Relaxed structures from a DFT study of an adlayer of CoCp on Co/Si-terminated CoSi2(110)

They can include metastable forms and reference structures, such as a clean host or a free molecule. Learned potentials proposed many of the starting structures, and made any amorphous part.

A slab (C30Co36H30Si60, net moment 0.2 μB), relaxed in rev-vdW-DF2 with the first 54 atoms held:
156
Lattice="11.3475 0 0 -3.7825 10.6985 0 0 0 27.5" pbc="T T F"
Co 0 0 6
Si 6.935 0.446 6
Si 9.456 1.337 6
Co 5.043 1.783 6
Si 0.63 2.229 6
Si 3.152 3.12 6
Co -1.261 3.566 6
Si 5.674 4.012 6
Si 8.195 4.904 6
Co 3.783 5.349 6
Si -0.63 5.795 6
Si 1.891 6.687 6
Co -2.522 7.132 6
Si 4.413 7.578 6
Si 6.935 8.47 6
Co 2.522 8.915 6
Si -1.891 9.361 6
Si 0.63 10.253 6
Si 1.261 0.446 7.891
Co 8.195 0.892 7.891
Si 3.783 1.337 7.891
Si 6.304 2.229 7.891
Co 1.891 2.675 7.891
Si 8.826 3.12 7.891
Si 0 4.012 7.891
Co 6.935 4.458 7.891
Si 2.522 4.904 7.891
Si 5.043 5.795 7.891
Co 0.63 6.241 7.891
Si 7.565 6.687 7.891
Si -1.261 7.578 7.891
Co 5.674 8.024 7.891
Si 1.261 8.47 7.891
Si 3.782 9.361 7.891
Co -0.63 9.807 7.891
Si 6.304 10.253 7.891
Co 0 0 9.783
Si 6.935 0.446 9.783
Si 9.456 1.337 9.783
Co 5.043 1.783 9.783
Si 0.63 2.229 9.783
Si 3.152 3.12 9.783
Co -1.261 3.566 9.783
Si 5.674 4.012 9.783
Si 8.195 4.904 9.783
Co 3.783 5.349 9.783
Si -0.63 5.795 9.783
Si 1.891 6.687 9.783
Co -2.522 7.132 9.783
Si 4.413 7.578 9.783
Si 6.935 8.47 9.783
Co 2.522 8.915 9.783
Si -1.891 9.361 9.783
Si 0.63 10.253 9.783
Si 3.68 1.342 11.523
Si 6.244 2.208 11.644
Co 1.856 2.69 11.637
Si 7.602 6.674 11.641
Si 1.209 8.419 11.583
Si 3.774 9.354 11.641
Si 1.221 0.413 11.711
Co 8.21 0.904 11.671
Si 8.84 3.145 11.67
Si -0.047 3.999 11.688
Si 2.517 4.924 11.698
Si 4.961 5.774 11.685
Co 0.605 6.207 11.738
Si -1.281 7.575 11.705
Co -0.58 9.831 11.718
Si 6.335 10.219 11.68
Co 6.897 4.419 11.802
Co 5.681 8.004 11.835
Si 6.838 0.411 13.288
Si 9.541 1.356 13.382
Co 4.823 1.459 13.395
Co 2.275 9.046 13.43
Si 0.604 2.193 13.458
Si 3.031 3.113 13.476
Si 5.484 3.796 13.492
Si 4.186 7.732 13.524
Si -1.944 9.298 13.489
Co 11.287 0.005 13.648
Co 10.107 3.496 13.588
Si -0.637 5.794 13.613
Co 6.321 6.154 13.631
Si 1.818 6.818 13.64
Co 8.79 7.073 13.552
Si 8.218 4.854 13.656
Co 3.765 5.415 13.667
Si 6.978 8.482 13.777
Si 0.257 10.056 14.119
H 7.483 2.531 15.048
Co 4.28 2.919 15.238
Co 5.881 0.205 15.282
Co 9.578 4.947 15.437
C 4.394 7.825 15.413
C 5.468 5.719 15.544
C 4.138 6.318 15.471
Co 1.267 8.543 15.543
C 6.458 6.726 15.626
H 8.687 0.188 15.67
C 7.095 1.784 15.736
H -1.227 7.511 15.844
Co 6.842 9.628 15.817
H 5.605 4.697 15.891
H 3.61 8.443 15.854
H 0.866 5.788 16.014
H 7.468 6.524 15.971
C 5.77 8.008 16.003
H -1.843 10.45 15.957
C 7.747 0.563 16.081
H 2.022 1.817 16.14
H 2.422 4.397 16.065
H 3.357 5.951 16.125
H 0.044 1.649 16.209
H 9.397 2.322 16.247
C -0.311 7.669 16.405
C 5.893 1.893 16.511
C 0.824 6.779 16.451
C -2.744 10.368 16.557
C 0.033 0.683 16.694
C 9.432 3.321 16.656
C 3.013 3.726 16.687
H 5.333 2.82 16.781
H 7.266 3.966 16.764
C 2.622 2.357 16.857
C 8.313 4.184 16.915
H 0.279 3.605 17.075
C -0.739 3.99 17.105
H 5.628 7.944 17.103
C 3.188 10.615 17.069
C 0.002 8.784 17.224
C 5.819 0.72 17.327
C 1.77 7.318 17.377
C -3.124 9.261 17.368
H -0.61 9.659 17.402
C 8.814 5.364 17.527
H -2.586 8.327 17.49
C 10.418 0.226 17.631
H 3.475 9.693 17.559
C -1.138 5.223 17.678
H 2.708 6.868 17.685
C 1.27 8.544 17.83
C 3.685 4.113 17.913
H 8.215 6.197 17.886
H 5.023 0.528 18.035
H 9.54 0.768 17.971
C 7.004 9.619 18.016
C 3.011 1.939 18.136
H 4.132 5.085 18.122
H -0.487 5.929 18.178
H 2.829 0.955 18.571
H 1.75 9.187 18.559
H 6.437 8.98 18.691
C 3.67 3.024 18.78
H 4.123 2.993 19.77

A slab (C30Co36H30Si60, net moment 0.9 μB), relaxed in rev-vdW-DF2 with the first 54 atoms held:
156
Lattice="11.3475 0 0 -3.7825 10.6985 0 0 0 27.5" pbc="T T F"
Co 0 0 6
Si 6.935 0.446 6
Si 9.456 1.337 6
Co 5.043 1.783 6
Si 0.63 2.229 6
Si 3.152 3.12 6
Co -1.261 3.566 6
Si 5.674 4.012 6
Si 8.195 4.904 6
Co 3.783 5.349 6
Si -0.63 5.795 6
Si 1.891 6.687 6
Co -2.522 7.132 6
Si 4.413 7.578 6
Si 6.935 8.47 6
Co 2.522 8.915 6
Si -1.891 9.361 6
Si 0.63 10.253 6
Si 1.261 0.446 7.891
Co 8.195 0.892 7.891
Si 3.783 1.337 7.891
Si 6.304 2.229 7.891
Co 1.891 2.675 7.891
Si 8.826 3.12 7.891
Si 0 4.012 7.891
Co 6.935 4.458 7.891
Si 2.522 4.904 7.891
Si 5.043 5.795 7.891
Co 0.63 6.241 7.891
Si 7.565 6.687 7.891
Si -1.261 7.578 7.891
Co 5.674 8.024 7.891
Si 1.261 8.47 7.891
Si 3.782 9.361 7.891
Co -0.63 9.807 7.891
Si 6.304 10.253 7.891
Co 0 0 9.783
Si 6.935 0.446 9.783
Si 9.456 1.337 9.783
Co 5.043 1.783 9.783
Si 0.63 2.229 9.783
Si 3.152 3.12 9.783
Co -1.261 3.566 9.783
Si 5.674 4.012 9.783
Si 8.195 4.904 9.783
Co 3.783 5.349 9.783
Si -0.63 5.795 9.783
Si 1.891 6.687 9.783
Co -2.522 7.132 9.783
Si 4.413 7.578 9.783
Si 6.935 8.47 9.783
Co 2.522 8.915 9.783
Si -1.891 9.361 9.783
Si 0.63 10.253 9.783
Si 1.242 8.476 11.551
Si 3.785 9.359 11.635
Si 6.323 10.239 11.642
Si 1.248 0.458 11.658
Co 8.186 0.901 11.684
Si 3.776 1.309 11.653
Si 6.272 2.232 11.664
Co 1.925 2.713 11.658
Si 8.848 3.147 11.663
Si -0.014 4.011 11.658
Si 2.554 4.936 11.702
Si 4.988 5.775 11.673
Si 7.64 6.687 11.667
Si -1.334 7.521 11.682
Co 6.942 4.46 11.756
Co 0.6 6.25 11.76
Co 5.705 7.995 11.793
Co -0.691 9.75 11.751
Si 9.582 1.379 13.328
Si 6.815 0.369 13.363
Si 0.628 2.217 13.437
Co 2.37 8.935 13.403
Co -0.007 0.042 13.535
Co 4.979 1.755 13.542
Si 3.086 3.181 13.508
Si 5.582 3.918 13.531
Si 2.015 6.693 13.46
Si 4.289 7.766 13.524
Co -1.197 3.518 13.565
Si 8.275 4.851 13.642
Co 6.398 6.12 13.625
Si 6.99 8.495 13.577
Si -2.002 9.311 13.605
Si 0.627 10.354 13.566
Co 3.865 5.47 13.749
Si -0.6 5.783 13.665
Co -2.5 7.108 13.679
Co 0.031 8.091 13.651
H 7.609 2.571 14.941
Co 4.223 3.083 15.346
H -0.325 8.035 15.306
Co -1.702 5.007 15.436
C 4.667 8 15.362
Co 6.045 0.242 15.516
C 4.296 6.514 15.528
Co 7.782 9.304 15.544
H 8.914 0.292 15.608
C 5.556 5.803 15.609
C 6.632 6.706 15.585
C 0.774 8.167 15.644
C 7.28 1.857 15.691
H 2.556 0.233 15.762
C 6.122 8.084 15.829
H 7.629 6.432 15.904
H 3.968 8.684 15.853
H 5.63 4.791 15.997
H 1.204 6.032 15.981
C 8.015 0.686 16.084
H 0.159 1.401 16.135
H 3.502 6.294 16.231
H 1.931 2.264 16.319
H 2.631 4.774 16.345
C 1.31 7.058 16.321
C -2.054 10.491 16.314
C 0.463 0.437 16.524
H 9.7 2.409 16.535
C 1.08 9.362 16.461
C 6.19 2.042 16.615
H 0.328 10.148 16.563
H 5.582 2.944 16.792
C 9.696 3.458 16.802
H 0.533 3.969 16.9
C 3.139 4.017 16.93
H 6.048 8.241 16.917
C 2.717 2.654 16.951
C -0.503 4.283 16.999
H 7.504 3.927 17.058
C 8.535 4.253 17.074
H -1.238 8.544 17.129
C -2.049 9.261 17.06
C 7.361 0.134 17.199
C -0.961 5.574 17.398
C 8.975 5.55 17.439
C 7.255 10.295 17.351
C 6.241 0.971 17.53
C 1.854 7.47 17.561
H -0.345 6.419 17.675
H 8.34 6.376 17.74
C 1.664 8.833 17.677
C 8.047 9.141 17.682
H 3.877 9.93 17.723
H 6.243 10.494 17.692
C 3.232 2.057 18.132
C 3.939 4.232 18.098
H 5.534 0.821 18.338
H 2.291 6.809 18.31
H 7.721 8.311 18.305
H 3.073 1.024 18.442
H 4.436 5.164 18.37
H 1.886 9.407 18.572
C 3.976 3.031 18.828
H 4.528 2.872 19.753
